Relaxed structures from a DFT study of these cases:
- cleavage on the (211) plane of Ir (Fm-3m)
- the (211) surface of Ir (Fm-3m); cut between atomic planes 0.78 Å apart

They can include metastable forms, forms that only their symmetry keeps from distorting, and reference structures, such as a clean host or a free molecule. Many lattices were held, and may come from another functional. Learned potentials proposed many of the starting structures, and made any amorphous part.

A slab (20 Ir atoms), relaxed in r2SCAN with the first 6 atoms held:
20
Lattice="2.7177 0 0 0 6.6571 0 0 0 27.4" pbc="T T F"
Ir 0 2.219 11.742
Ir 1.359 0 12.526
Ir 0 4.438 13.311
Ir 1.359 2.219 14.095
Ir 0 0 14.88
Ir 1.359 4.438 15.665
Ir 1.359 4.344 6.404
Ir 0 2.208 7.119
Ir 1.359 0.012 7.766
Ir 0 4.455 8.622
Ir 1.359 2.193 9.429
Ir 0 6.648 10.156
Ir 1.359 4.443 10.951
Ir 0 2.214 16.455
Ir 1.359 0.009 17.25
Ir 0 4.464 17.977
Ir 1.359 2.202 18.784
Ir 0 6.645 19.64
Ir 1.359 4.449 20.288
Ir 0 2.313 21.003
